Relaxed surfaces of NdIO5 (C2/c)

Miller indices refer to the conventional cell with roughly a = 9.1 Å, b = 6.6 Å, c = 7.8 Å, beta = 115.3°. A slab's termination, or an adsorbate's site, needn't be the most stable one. Unless it was free, the lattice is the bulk crystal's, which may come from another functional.

A (11-2) slab (8 I, 8 Nd and 40 O atoms), relaxed in r2SCAN:
56
Lattice="5.594 0 0 0.8589 11.1456 0 0 0 28.2735" pbc="T T F"
O 5.731 5.859 7.694
O 3.831 8.051 8.033
O 5.586 2.372 8.488
O 4.138 11.135 8.622
O 2.994 2.576 8.733
I 4.858 6.836 8.945
Nd 1.583 4.387 8.975
O 3.394 5.719 9.089
O 6.194 8.108 9.148
I 4.267 1.384 9.212
Nd 2.402 9.43 9.295
O 5.541 0.168 9.896
O 5.713 5.82 10.298
O 3.822 8.01 10.623
O 3.979 1.724 11.064
O 1.924 3.923 11.277
O 2.179 9.621 11.688
Nd 5.403 0.178 12.361
O 1.619 1.613 12.374
O 4.288 4.033 12.398
I 3.414 8.391 12.412
I 2.904 2.879 12.491
O 2.103 7.15 12.55
O 4.62 9.743 12.527
Nd 0.518 5.483 12.586
O 4.613 7.219 13.222
O 3.9 1.766 13.609
O 1.991 3.879 13.838
O 2.993 8.817 14.435
O 1.083 10.93 14.665
O 5.965 5.477 15.052
O 0.363 2.953 15.747
O 2.88 5.546 15.724
Nd 4.466 7.213 15.688
I 2.079 9.817 15.782
Nd 4.315 1.372 15.913
I 1.569 4.305 15.861
O 0.695 8.663 15.876
O 3.365 11.083 15.9
O 2.804 3.075 16.585
O 3.059 8.773 16.997
O 1.005 10.971 17.209
O 1.161 4.686 17.651
O 4.865 6.876 17.975
O 4.178 1.382 18.377
Nd 2.582 3.266 18.978
I 5.452 0.166 19.061
O 4.384 4.588 19.126
O 1.589 6.977 19.185
I 5.72 5.86 19.328
Nd 3.4 8.309 19.299
O 1.99 10.12 19.541
O 0.846 1.561 19.652
O 4.992 10.324 19.786
O 1.152 4.645 20.241
O 4.847 6.837 20.579

A (110) slab (8 I, 8 Nd and 40 O atoms), relaxed in r2SCAN with the first 20 atoms held:
56
Lattice="5.594 0 0 0.2869 14.4395 0 0 0 25.761" pbc="T T F"
Nd 1.528 4.652 11.168
Nd 4.468 11.871 11.168
Nd 3.169 1.157 11.587
Nd 0.515 8.377 11.587
O 2.004 6.605 12.446
O 4.945 13.825 12.446
O 3.041 3.429 12.544
O 0.387 10.649 12.544
O 5.533 4.094 12.741
O 2.88 11.313 12.741
O 1.371 0.522 12.88
O 4.311 7.742 12.88
O 4.633 1.696 13.541
O 1.98 8.915 13.541
I 0 0 13.938
I 4.267 3.61 13.938
I 2.94 7.22 13.938
I 1.614 10.83 13.938
O 3.901 5.524 14.334
O 1.248 12.744 14.334
O 1.271 0.497 8.191
O 4.216 7.756 8.439
I 0.506 2.012 8.783
I 4.698 5.866 8.895
O 3.74 11.584 8.881
I 3.09 9.334 9.017
I 2.006 12.567 9.075
O 5.589 4.211 9.38
O 3.069 5.31 9.43
O 1.912 8.154 9.748
O 1.599 10.701 9.659
O 4.714 1.478 9.796
O 0.519 12.983 10.038
O 1.706 2.398 10.151
O 2.992 13.563 10.324
O 5.433 6.416 10.487
O 4.173 9.512 10.494
O 1.546 6.674 14.964
O 4.486 13.919 14.982
O 2.975 3.129 15.114
O 0.319 10.335 15.118
O 5.461 3.755 15.341
O 2.799 10.931 15.348
O 0.87 0.626 15.438
O 3.818 7.825 15.455
Nd 5.447 6.082 16.328
Nd 2.813 13.438 16.4
Nd 1.52 2.514 16.721
Nd 4.386 9.803 16.667
O 0.429 8.175 17.366
O 4.571 12.076 17.442
O 1.6 4.858 17.452
O 2.491 0.801 17.595
O 0.407 4.37 17.97
O 4.82 7.787 17.969
O 3.382 11.587 17.968

A (10-2) slab (12 I, 12 Nd and 60 O atoms), relaxed in r2SCAN:
84
Lattice="6.5527 0 0 0 16.412 0 0 0 25.6419" pbc="T T F"
O 6.492 1.758 7.519
O 6.466 6.472 7.535
O 0.061 9.964 7.519
O 0.086 14.678 7.535
O 1.921 0.089 7.82
O 4.632 8.295 7.82
O 3.844 4.048 7.992
O 2.708 12.254 7.992
I 0.132 0.02 8.125
Nd 6.21 4.106 8.056
I 6.421 8.226 8.125
Nd 0.343 12.312 8.056
O 1.632 8.152 8.477
O 4.92 16.358 8.477
O 1.45 4.178 9.566
O 5.102 12.384 9.566
I 3.351 4.1 9.757
I 3.202 12.306 9.757
Nd 3.12 0.006 9.933
O 3.434 5.903 9.898
Nd 3.432 8.212 9.933
O 3.119 14.109 9.898
O 0.619 0.082 9.965
O 3.213 2.312 10.001
O 5.934 8.288 9.965
O 3.339 10.518 10.001
O 5.232 4.005 10.14
O 1.32 12.211 10.14
O 4.774 0.06 11.651
O 0.026 6.378 11.749
O 1.779 8.266 11.651
O 6.526 14.584 11.749
Nd 0.349 4.083 11.831
O 2.831 4.208 11.817
Nd 6.204 12.289 11.831
O 3.722 12.414 11.817
O 0.153 1.779 11.962
I 6.493 8.174 11.978
O 6.4 9.985 11.962
I 0.06 16.38 11.978
O 4.64 8.089 12.153
O 1.913 16.295 12.153
O 5.189 4.191 13.489
O 1.363 12.397 13.489
O 3.429 2.295 13.68
I 3.336 4.106 13.664
O 3.124 10.501 13.68
I 3.216 12.312 13.664
O 0.446 8.073 13.825
Nd 2.928 8.197 13.811
O 6.107 16.279 13.825
Nd 3.625 16.403 13.811
O 3.25 5.902 13.892
O 3.303 14.108 13.892
O 1.497 4.014 13.991
O 5.056 12.221 13.991
O 1.956 0.069 15.502
O 4.597 8.275 15.502
O 6.49 1.762 15.641
O 0.063 9.968 15.641
O 3.895 3.993 15.677
Nd 6.397 4.069 15.709
O 6.395 6.377 15.744
O 2.657 12.199 15.677
Nd 0.156 12.275 15.709
O 0.157 14.583 15.744
I 6.478 8.18 15.885
I 0.074 16.386 15.885
O 1.826 8.102 16.075
O 4.727 16.308 16.075
O 1.644 4.128 17.165
O 4.909 12.334 17.165
I 3.408 4.054 17.517
I 3.145 12.26 17.517
O 0.568 0.026 17.65
Nd 3.619 8.175 17.586
O 5.985 8.232 17.65
Nd 2.934 16.381 17.586
O 5.197 3.986 17.822
O 1.356 12.192 17.822
O 3.215 2.316 18.123
O 3.363 5.808 18.106
O 3.338 10.522 18.123
O 3.19 14.014 18.106

A (111) slab (12 I, 12 Nd and 60 O atoms), relaxed in r2SCAN with the first 30 atoms held:
84
Lattice="5.594 0 0 2.3685 20.07 0 0 0 26.5719" pbc="T T F"
I 3.838 3.826 11.444
I 5.022 13.861 11.444
O 0.837 0.527 12.01
O 2.021 10.562 12.01
O 5.122 9.89 12.179
O 6.307 19.925 12.179
O 4.774 5.115 12.414
O 5.958 15.151 12.414
Nd 5.25 7.448 12.516
Nd 6.435 17.483 12.516
O 2.467 3.916 12.619
O 3.651 13.951 12.619
O 4.799 2.57 12.65
O 5.983 12.605 12.65
I 5.165 0.721 13.286
I 6.349 10.756 13.286
O 1.121 8.908 13.921
O 2.305 18.943 13.921
O 3.452 7.562 13.952
O 4.637 17.597 13.952
Nd 0.669 4.03 14.056
Nd 1.853 14.065 14.056
O 1.145 6.362 14.158
O 2.33 16.397 14.158
O 0.797 1.588 14.393
O 1.981 11.623 14.393
O 3.898 0.916 14.562
O 5.083 10.951 14.562
I 2.082 7.652 15.128
I 3.266 17.687 15.128
O 5.007 2.554 7.227
I 5.468 0.864 7.613
O 3.235 11.586 8.188
O 2.7 16.052 8.239
O 3.804 6.783 8.366
O 1.376 1.403 8.52
O 1.326 6.079 8.541
O 3.503 18.839 8.699
O 2.01 11.531 8.819
O 4.303 0.387 8.881
Nd 1.388 3.853 9.026
Nd 2.646 13.805 9.022
O 2.012 8.806 9.061
I 2.487 7.129 9.545
I 3.652 17.165 9.473
O 3.046 5.018 10.244
O 5.285 3.58 10.335
Nd 3.451 10.219 10.318
O 6.443 13.731 10.28
O 4.186 15.062 10.268
Nd 2.409 0.212 10.389
O 2.901 2.528 10.468
O 4.137 12.531 10.467
O 3.808 7.879 10.715
O 2.304 17.248 10.654
O 4.921 17.954 10.765
O 1.368 6.999 10.994
O 5.735 14.514 15.578
O 2.183 3.558 15.807
O 4.8 4.265 15.918
O 3.296 13.634 15.857
O 2.966 8.981 16.105
O 4.203 18.985 16.104
Nd 2.327 1.23 16.183
O 7.413 17.933 16.237
O 2.918 6.451 16.303
O 6.255 7.782 16.292
Nd 3.653 11.294 16.254
O 4.058 16.494 16.328
I 4.616 14.384 17.027
I 3.452 4.347 17.099
Nd 4.457 7.707 17.55
O 5.092 12.707 17.511
Nd 5.716 17.66 17.546
O 0.432 1.056 17.691
O 5.094 9.982 17.753
O 3.6 2.674 17.873
O 5.777 15.434 18.03
O 3.359 0.039 18.052
O 3.299 14.73 18.206
O 4.404 5.461 18.333
O 3.869 9.927 18.384
I 4.861 0.579 18.959
O 7.691 18.959 19.345
